Relaxed surfaces of CoGe (P213)

Miller indices refer to the conventional cell with roughly a = 4.6 Å. A slab's termination, or an adsorbate's site, needn't be the most stable one. Unless it was free, the lattice is the bulk crystal's, which may come from another functional.

A (110) slab (24 Co and 24 Ge atoms), relaxed in r2SCAN with the first 24 atoms held:
48
Lattice="6.5022 0 0 0.0591 9.1744 0 0 0 23.2647" pbc="T T F"
Ge 3.874 2.969 5.655
Ge 3.903 7.556 5.655
Ge 6.103 1.728 6.192
Ge 6.132 6.315 6.192
Co 4.002 0.646 6.43
Co 4.032 5.234 6.43
Co 6.419 3.98 7.092
Co 6.449 8.567 7.092
Co 1.725 1.855 7.207
Co 1.754 6.442 7.207
Ge 2.187 4.194 7.624
Ge 2.216 8.781 7.624
Co 4.136 2.853 8.034
Co 4.166 7.44 8.034
Ge 4.883 0.439 8.549
Ge 4.913 5.026 8.549
Ge 0.018 2.707 8.996
Ge 0.048 7.294 8.996
Co 0.743 0.522 9.571
Ge 2.672 1.877 9.571
Co 0.772 5.109 9.571
Ge 2.702 6.464 9.571
Co 3.288 4.053 10.3
Co 3.317 8.64 10.3
Co 4.895 1.782 10.488
Co 4.925 6.369 10.488
Co 0.908 2.796 11.187
Ge 5.517 4.175 11.248
Co 0.938 7.383 11.187
Ge 5.546 8.762 11.248
Ge 1.622 0.392 11.796
Ge 1.651 4.979 11.796
Ge 3.286 2.716 12.22
Ge 3.315 7.303 12.22
Co 4 0.532 12.756
Co 4.03 5.119 12.756
Ge 5.978 1.903 13.144
Ge 6.007 6.49 13.144
Co 6.48 4.14 13.553
Co 6.51 8.727 13.553
Co 1.739 1.719 13.666
Co 1.768 6.306 13.666
Co 4.112 2.813 14.375
Co 4.142 7.4 14.375
Ge 2.114 4.065 14.538
Ge 2.144 8.652 14.538
Ge 4.65 0.456 15.067
Ge 4.68 5.043 15.067

A (110) slab (24 Co and 24 Ge atoms), relaxed in r2SCAN with the first 24 atoms held:
48
Lattice="6.5022 0 0 0.0591 9.1744 0 0 0 23.2647" pbc="T T F"
Ge 4.639 0.47 5.721
Ge 4.669 5.057 5.721
Ge 2.105 4.065 6.241
Ge 2.134 8.652 6.241
Co 4.111 2.825 6.407
Co 4.141 7.412 6.407
Co 1.736 1.723 7.112
Co 1.766 6.31 7.112
Co 6.476 4.15 7.234
Co 6.505 8.738 7.234
Ge 5.975 1.912 7.638
Ge 6.005 6.499 7.638
Co 4.003 0.543 8.034
Co 4.033 5.13 8.034
Ge 3.283 2.725 8.55
Ge 3.313 7.312 8.55
Ge 1.633 0.408 8.996
Ge 1.662 4.996 8.996
Co 0.905 2.817 9.557
Ge 5.486 4.18 9.579
Co 0.934 7.404 9.557
Ge 5.516 8.767 9.579
Co 4.881 1.785 10.321
Co 4.91 6.372 10.321
Co 3.267 4.058 10.497
Co 3.296 8.645 10.497
Co 0.766 0.505 11.239
Ge 2.652 1.883 11.226
Co 0.796 5.092 11.239
Ge 2.681 6.47 11.226
Ge 6.514 2.699 11.779
Ge 6.544 7.286 11.779
Ge 4.877 0.436 12.223
Ge 4.907 5.023 12.223
Co 4.137 2.847 12.745
Co 4.166 7.434 12.745
Ge 2.181 4.189 13.163
Ge 2.21 8.776 13.163
Co 1.727 1.852 13.59
Co 1.757 6.439 13.59
Co 6.41 3.971 13.688
Co 6.44 8.558 13.688
Co 3.998 0.633 14.349
Co 4.028 5.22 14.349
Ge 6.097 1.718 14.585
Ge 6.126 6.305 14.585
Ge 3.858 2.953 15.119
Ge 3.887 7.54 15.119

A (110) slab with H added as an adsorbate (24 Co, 24 Ge and 1 H atoms, net moment 0.2 μB), relaxed in r2SCAN with the first 24 atoms held:
49
Lattice="6.5022 0 0 0.0591 9.1744 0 0 0 23.2647" pbc="T T F"
Ge 3.874 2.969 5.655
Ge 3.903 7.556 5.655
Ge 6.103 1.728 6.192
Ge 6.132 6.315 6.192
Co 4.002 0.646 6.43
Co 4.032 5.234 6.43
Co 6.419 3.98 7.092
Co 6.449 8.567 7.092
Co 1.725 1.855 7.207
Co 1.754 6.442 7.207
Ge 2.187 4.194 7.624
Ge 2.216 8.781 7.624
Co 4.136 2.853 8.034
Co 4.166 7.44 8.034
Ge 4.883 0.439 8.549
Ge 4.913 5.026 8.549
Ge 0.018 2.707 8.996
Ge 0.048 7.294 8.996
Co 0.743 0.522 9.571
Ge 2.672 1.877 9.571
Co 0.772 5.109 9.571
Ge 2.702 6.464 9.571
Co 3.288 4.053 10.3
Co 3.317 8.64 10.3
Co 4.893 1.786 10.487
Co 4.922 6.366 10.497
Co 0.905 2.799 11.197
Co 0.935 7.39 11.181
Ge 5.548 8.768 11.239
Ge 5.507 4.17 11.254
Ge 1.628 0.392 11.798
Ge 1.646 4.982 11.783
Ge 3.273 2.712 12.216
Ge 3.319 7.308 12.224
Co 4.015 0.529 12.754
Co 4.018 5.106 12.781
Ge 5.983 6.491 13.133
Ge 5.973 1.902 13.161
Co 6.526 8.711 13.54
Co 6.465 4.128 13.574
Co 1.739 6.343 13.62
Co 1.75 1.713 13.685
Co 4.047 2.782 14.39
Co 4.14 7.416 14.386
Ge 2.129 4.185 14.52
Ge 2.14 8.634 14.536
H 2.784 1.918 14.956
Ge 4.775 0.419 15.073
Ge 4.725 5.019 15.093

A (110) slab with H added as an adsorbate (24 Co, 24 Ge and 1 H atoms, net moment 0.6 μB), relaxed in r2SCAN with the first 24 atoms held:
49
Lattice="6.5022 0 0 0.0591 9.1744 0 0 0 23.2647" pbc="T T F"
Ge 3.874 2.969 5.655
Ge 3.903 7.556 5.655
Ge 6.103 1.728 6.192
Ge 6.132 6.315 6.192
Co 4.002 0.646 6.43
Co 4.032 5.234 6.43
Co 6.419 3.98 7.092
Co 6.449 8.567 7.092
Co 1.725 1.855 7.207
Co 1.754 6.442 7.207
Ge 2.187 4.194 7.624
Ge 2.216 8.781 7.624
Co 4.136 2.853 8.034
Co 4.166 7.44 8.034
Ge 4.883 0.439 8.549
Ge 4.913 5.026 8.549
Ge 0.018 2.707 8.996
Ge 0.048 7.294 8.996
Co 0.743 0.522 9.571
Ge 2.672 1.877 9.571
Co 0.772 5.109 9.571
Ge 2.702 6.464 9.571
Co 3.288 4.053 10.3
Co 3.317 8.64 10.3
Co 4.896 1.781 10.489
Co 4.922 6.373 10.495
Co 0.906 2.805 11.179
Ge 5.514 4.184 11.244
Co 0.933 7.389 11.19
Ge 5.54 8.761 11.247
Ge 1.621 0.391 11.788
Ge 1.656 4.985 11.794
Ge 3.277 2.711 12.219
Ge 3.315 7.307 12.236
Co 3.998 0.531 12.764
Co 4.035 5.113 12.774
Ge 5.972 1.914 13.083
Ge 6.009 6.488 13.148
Co 6.491 4.136 13.548
Co 1.721 1.723 13.642
Co 6.517 8.735 13.556
Co 1.768 6.304 13.668
Co 4.132 2.825 14.373
Co 4.117 7.367 14.419
Ge 2.124 4.057 14.525
Ge 2.153 8.681 14.536
Ge 4.737 0.354 15.026
Ge 4.738 5.009 15.081
H 4.387 1.902 15.709

A (110) slab with S added as an adsorbate (24 Co, 24 Ge and 1 S atoms, net moment 1 μB), relaxed in r2SCAN with the first 24 atoms held:
49
Lattice="6.5022 0 0 0.0591 9.1744 0 0 0 23.2647" pbc="T T F"
Ge 3.874 2.969 5.655
Ge 3.903 7.556 5.655
Ge 6.103 1.728 6.192
Ge 6.132 6.315 6.192
Co 4.002 0.646 6.43
Co 4.032 5.234 6.43
Co 6.419 3.98 7.092
Co 6.449 8.567 7.092
Co 1.725 1.855 7.207
Co 1.754 6.442 7.207
Ge 2.187 4.194 7.624
Ge 2.216 8.781 7.624
Co 4.136 2.853 8.034
Co 4.166 7.44 8.034
Ge 4.883 0.439 8.549
Ge 4.913 5.026 8.549
Ge 0.018 2.707 8.996
Ge 0.048 7.294 8.996
Co 0.743 0.522 9.571
Ge 2.672 1.877 9.571
Co 0.772 5.109 9.571
Ge 2.702 6.464 9.571
Co 3.288 4.053 10.3
Co 3.317 8.64 10.3
Co 4.883 1.781 10.472
Co 4.934 6.364 10.495
Co 0.925 2.771 11.204
Ge 5.511 4.114 11.241
Co 0.918 7.433 11.189
Ge 5.538 8.819 11.275
Ge 1.623 0.409 11.832
Ge 1.671 4.954 11.776
Ge 3.297 2.697 12.196
Ge 3.308 7.326 12.223
Co 4.035 5.132 12.715
Co 3.998 0.525 12.85
Ge 6.02 6.441 12.951
Ge 5.94 1.84 13.382
Co 6.473 4.094 13.561
Co 1.747 6.317 13.606
Co 1.75 1.737 13.724
Co 6.492 8.642 13.667
Co 4.047 2.955 14.32
Co 4.255 7.301 14.366
Ge 2.105 4.199 14.547
Ge 2.125 8.487 14.609
Ge 4.751 5.042 15.012
Ge 3.759 0.96 15.383
S 5.478 8.513 15.643

A (110) slab with S added as an adsorbate (24 Co, 24 Ge and 1 S atoms, net moment 0.2 μB), relaxed in r2SCAN with the first 24 atoms held:
49
Lattice="6.5022 0 0 0.0591 9.1744 0 0 0 23.2647" pbc="T T F"
Ge 4.639 0.47 5.721
Ge 4.669 5.057 5.721
Ge 2.105 4.065 6.241
Ge 2.134 8.652 6.241
Co 4.111 2.825 6.407
Co 4.141 7.412 6.407
Co 1.736 1.723 7.112
Co 1.766 6.31 7.112
Co 6.476 4.15 7.234
Co 6.505 8.738 7.234
Ge 5.975 1.912 7.638
Ge 6.005 6.499 7.638
Co 4.003 0.543 8.034
Co 4.033 5.13 8.034
Ge 3.283 2.725 8.55
Ge 3.313 7.312 8.55
Ge 1.633 0.408 8.996
Ge 1.662 4.996 8.996
Co 0.905 2.817 9.557
Ge 5.486 4.18 9.579
Co 0.934 7.404 9.557
Ge 5.516 8.767 9.579
Co 4.881 1.785 10.321
Co 4.91 6.372 10.321
Co 3.257 4.05 10.494
Co 3.301 8.64 10.486
Co 0.759 0.466 11.238
Ge 2.648 1.839 11.237
Co 0.799 5.117 11.213
Ge 2.678 6.513 11.268
Ge 6.513 2.662 11.773
Ge 0.057 7.285 11.817
Ge 4.861 0.412 12.189
Ge 4.896 5.032 12.222
Co 4.147 2.846 12.715
Co 4.181 7.426 12.824
Ge 2.166 4.151 12.971
Ge 2.236 8.744 13.326
Co 1.679 1.827 13.559
Co 6.432 4.011 13.624
Co 1.715 6.369 13.647
Co 6.43 8.596 13.72
Co 4.09 0.656 14.309
Co 3.942 5.011 14.361
Ge 6.047 1.885 14.551
Ge 6.094 6.18 14.623
Ge 3.43 2.761 15.014
Ge 4.379 7.812 15.342
S 2.716 6.22 15.646

A (110) slab (24 Co and 24 Ge atoms, net moment 0.5 μB), relaxed in r2SCAN with the first 24 atoms held:
48
Lattice="6.5022 0 0 0.0591 9.1744 0 0 0 23.2647" pbc="T T F"
Ge 4.639 0.47 5.721
Ge 4.669 5.057 5.721
Ge 2.105 4.065 6.241
Ge 2.134 8.652 6.241
Co 4.111 2.825 6.407
Co 4.141 7.412 6.407
Co 1.736 1.723 7.112
Co 1.766 6.31 7.112
Co 6.476 4.15 7.234
Co 6.505 8.738 7.234
Ge 5.975 1.912 7.638
Ge 6.005 6.499 7.638
Co 4.003 0.543 8.034
Co 4.033 5.13 8.034
Ge 3.283 2.725 8.55
Ge 3.313 7.312 8.55
Ge 1.633 0.408 8.996
Ge 1.662 4.996 8.996
Co 0.905 2.817 9.557
Ge 5.486 4.18 9.579
Co 0.934 7.404 9.557
Ge 5.516 8.767 9.579
Co 4.881 1.785 10.321
Co 4.91 6.372 10.321
Co 3.267 4.057 10.502
Co 3.297 8.645 10.491
Co 0.77 0.483 11.246
Ge 2.649 1.877 11.234
Co 0.798 5.106 11.225
Ge 2.683 6.481 11.234
Ge 6.514 2.678 11.774
Ge 6.546 7.294 11.789
Ge 4.87 0.423 12.211
Ge 4.903 5.026 12.23
Co 4.146 2.838 12.752
Co 4.175 7.424 12.753
Ge 2.175 4.172 13.091
Ge 2.214 8.782 13.2
Co 1.666 1.851 13.581
Co 6.428 3.993 13.646
Co 1.784 6.418 13.616
Co 6.428 8.562 13.721
Co 4.044 0.575 14.324
Co 3.978 5.168 14.385
Ge 6.014 1.814 14.563
Ge 6.119 6.26 14.565
Ge 3.482 2.778 15.083
Ge 3.839 7.509 15.129

A (110) slab with H added as an adsorbate (24 Co, 24 Ge and 1 H atoms, net moment 0.4 μB), relaxed in r2SCAN with the first 24 atoms held:
49
Lattice="6.5022 0 0 0.0591 9.1744 0 0 0 23.2647" pbc="T T F"
Ge 3.874 2.969 5.655
Ge 3.903 7.556 5.655
Ge 6.103 1.728 6.192
Ge 6.132 6.315 6.192
Co 4.002 0.646 6.43
Co 4.032 5.234 6.43
Co 6.419 3.98 7.092
Co 6.449 8.567 7.092
Co 1.725 1.855 7.207
Co 1.754 6.442 7.207
Ge 2.187 4.194 7.624
Ge 2.216 8.781 7.624
Co 4.136 2.853 8.034
Co 4.166 7.44 8.034
Ge 4.883 0.439 8.549
Ge 4.913 5.026 8.549
Ge 0.018 2.707 8.996
Ge 0.048 7.294 8.996
Co 0.743 0.522 9.571
Ge 2.672 1.877 9.571
Co 0.772 5.109 9.571
Ge 2.702 6.464 9.571
Co 3.288 4.053 10.3
Co 3.317 8.64 10.3
Co 4.88 1.785 10.463
Co 4.931 6.352 10.508
Co 0.932 2.786 11.198
Co 0.93 7.4 11.169
Ge 5.548 8.807 11.243
Ge 5.504 4.11 11.261
Ge 1.608 0.405 11.811
Ge 1.663 4.968 11.773
Ge 3.281 2.696 12.207
Ge 3.316 7.353 12.27
Co 4.025 0.545 12.785
Co 4.02 5.14 12.753
Ge 5.988 6.441 12.99
Ge 5.959 1.817 13.447
Co 6.511 8.611 13.507
Co 6.444 4.098 13.581
Co 1.729 6.31 13.613
Co 1.774 1.668 13.72
Co 4.057 2.948 14.332
Ge 2.087 4.145 14.531
Co 4.221 7.538 14.456
Ge 1.999 8.491 14.604
H 5.674 8.316 14.834
Ge 4.725 5.103 15.07
Ge 3.807 0.826 15.224

A (110) slab (24 Co and 24 Ge atoms, net moment 1.5 μB), relaxed in r2SCAN with the first 24 atoms held:
48
Lattice="6.5022 0 0 0.0591 9.1744 0 0 0 23.2647" pbc="T T F"
Ge 3.874 2.969 5.655
Ge 3.903 7.556 5.655
Ge 6.103 1.728 6.192
Ge 6.132 6.315 6.192
Co 4.002 0.646 6.43
Co 4.032 5.234 6.43
Co 6.419 3.98 7.092
Co 6.449 8.567 7.092
Co 1.725 1.855 7.207
Co 1.754 6.442 7.207
Ge 2.187 4.194 7.624
Ge 2.216 8.781 7.624
Co 4.136 2.853 8.034
Co 4.166 7.44 8.034
Ge 4.883 0.439 8.549
Ge 4.913 5.026 8.549
Ge 0.018 2.707 8.996
Ge 0.048 7.294 8.996
Co 0.743 0.522 9.571
Ge 2.672 1.877 9.571
Co 0.772 5.109 9.571
Ge 2.702 6.464 9.571
Co 3.288 4.053 10.3
Co 3.317 8.64 10.3
Co 4.89 1.79 10.474
Co 4.925 6.367 10.506
Co 0.913 2.794 11.208
Co 0.923 7.409 11.189
Ge 5.541 8.784 11.228
Ge 5.503 4.151 11.253
Ge 1.634 0.397 11.796
Ge 1.657 4.981 11.783
Ge 3.265 2.71 12.213
Ge 3.304 7.328 12.248
Co 4.028 0.544 12.749
Co 4.016 5.13 12.761
Ge 5.987 6.469 13.086
Ge 5.981 1.892 13.236
Co 6.462 4.13 13.573
Co 1.731 6.319 13.64
Co 6.451 8.697 13.608
Co 1.766 1.641 13.704
Co 4.083 2.893 14.326
Co 4.205 7.477 14.396
Ge 2.113 4.119 14.537
Ge 2.067 8.546 14.603
Ge 4.156 0.675 15.133
Ge 4.725 5.062 15.078

A (110) slab (32 Co and 32 Ge atoms), relaxed in r2SCAN with the first 28 atoms held:
64
Lattice="6.5022 0 0 0.0591 9.1744 0 0 0 26.501" pbc="T T F"
Co 0.743 0.522 10.821
Ge 2.672 1.877 10.821
Co 0.772 5.109 10.821
Ge 2.702 6.464 10.821
Co 3.288 4.053 11.55
Co 3.317 8.64 11.55
Co 4.881 1.785 11.693
Co 4.91 6.372 11.693
Ge 5.486 4.18 12.436
Ge 5.516 8.767 12.436
Co 0.905 2.817 12.458
Co 0.934 7.404 12.458
Ge 1.633 0.408 13.018
Ge 1.662 4.996 13.018
Ge 3.27 2.707 13.483
Ge 3.299 7.294 13.483
Co 3.994 0.522 14.058
Ge 5.923 1.877 14.058
Co 4.023 5.109 14.058
Ge 5.953 6.464 14.058
Co 0.037 4.053 14.786
Co 0.066 8.64 14.786
Co 1.629 1.785 14.93
Co 1.659 6.372 14.93
Co 4.156 2.817 15.694
Ge 2.235 4.18 15.672
Co 4.185 7.404 15.694
Ge 2.264 8.767 15.672
Ge 3.549 2.819 6.958
Ge 3.514 7.354 6.951
Ge 6.062 1.69 7.482
Ge 6.046 6.415 7.458
Co 4.01 0.548 7.649
Co 4.061 5.145 7.7
Co 6.402 4.044 8.294
Co 6.468 8.579 8.376
Co 1.677 1.889 8.472
Co 1.708 6.455 8.462
Ge 2.187 4.212 8.866
Ge 2.216 8.818 8.888
Co 4.152 2.826 9.286
Co 4.163 7.434 9.277
Ge 4.867 0.432 9.79
Ge 4.875 5.007 9.816
Ge 0.024 2.698 10.203
Ge 0.05 7.274 10.228
Ge 4.877 0.391 16.273
Ge 4.898 4.985 16.304
Ge 6.509 2.739 16.72
Ge 0.056 7.302 16.684
Co 0.752 0.557 17.215
Co 0.766 5.12 17.206
Ge 2.712 1.934 17.613
Ge 2.745 6.499 17.645
Co 3.22 4.172 18.027
Co 3.255 8.742 18.039
Co 4.961 1.704 18.123
Co 5.035 6.34 18.206
Co 0.875 7.433 18.795
Co 0.867 2.842 18.864
Ge 5.322 3.986 19.04
Ge 5.406 8.714 19.056
Ge 1.328 5.114 19.54
Ge 1.368 0.466 19.55

A (100) slab (24 Co and 24 Ge atoms), relaxed in r2SCAN with the first 16 atoms held:
48
Lattice="6.4726 0 0 0 6.5022 0 0 0 26.5182" pbc="T T F"
Co 5.601 1.563 11.597
Co 2.364 4.814 11.597
Ge 3.236 0.52 11.689
Ge 0 3.771 11.689
Ge 3.811 3.174 12.519
Ge 0.575 6.425 12.519
Co 1.6 2.287 12.629
Co 4.836 5.539 12.629
Co 5.744 3.155 13.865
Co 2.508 6.406 13.865
Ge 4.858 0.957 13.993
Ge 1.622 4.208 13.993
Ge 1.039 1.53 14.808
Ge 4.276 4.781 14.808
Co 3.236 2.42 14.921
Co 0 5.671 14.921
Ge 3.395 0.52 6.983
Ge 0.159 3.771 6.983
Co 5.611 1.623 7.173
Co 2.374 4.874 7.173
Ge 3.952 3.227 7.581
Ge 0.715 6.478 7.581
Co 1.736 2.29 8.051
Co 4.972 5.541 8.051
Co 5.782 3.225 9.314
Co 2.546 6.476 9.314
Ge 4.833 1.012 9.359
Ge 1.596 4.263 9.359
Ge 1.007 1.536 10.146
Ge 4.244 4.787 10.146
Co 3.222 2.456 10.354
Co 6.458 5.707 10.354
Co 5.591 1.544 16.161
Co 2.355 4.795 16.161
Ge 3.261 0.519 16.346
Ge 0.024 3.77 16.346
Ge 3.794 3.189 17.14
Ge 0.558 6.44 17.14
Co 1.584 2.224 17.191
Co 4.82 5.475 17.191
Co 5.76 3.044 18.46
Co 2.524 6.296 18.46
Ge 4.803 0.818 18.89
Ge 1.567 4.069 18.89
Co 3.193 2.439 19.333
Co 6.429 5.69 19.333
Ge 1.06 1.381 19.518
Ge 4.296 4.633 19.518

A (111) slab (16 Co and 16 Ge atoms, net moment 0.4 μB), relaxed in r2SCAN with the first 12 atoms held:
32
Lattice="6.4726 0 0 3.2363 5.6396 0 0 0 23.6967" pbc="T T F"
Ge 3.236 2.525 10.449
Ge 5.897 1.502 10.452
Ge 5.433 4.324 10.458
Co 1.636 0.897 11.109
Ge 8.087 4.654 11.398
Co 4.108 1.315 12.299
Co 6.473 2.858 12.312
Co 3.965 4.145 12.328
Ge 6.473 0.633 13.094
Ge 2.197 2.432 13.102
Ge 5.897 5.25 13.097
Co 8.109 4.645 13.753
Co 3.113 0.982 7.221
Co 4.137 5.2 7.215
Co 7.243 2.206 7.273
Ge 5.369 0.685 7.496
Ge 2.759 3.376 7.544
Ge 6.391 4.335 7.531
Co 4.857 2.795 8.515
Ge 1.615 0.887 8.886
Co 4.018 0.388 9.668
Co 7.343 3.265 9.653
Co 3.209 4.695 9.66
Ge 4.853 2.764 13.98
Co 3.213 0.895 14.994
Co 7.293 2.273 14.995
Co 4.066 5.145 14.993
Ge 5.457 0.614 15.868
Ge 2.698 3.337 15.866
Ge 6.414 4.375 15.865
Co 4.858 2.77 16.157
Ge 1.62 0.9 16.885
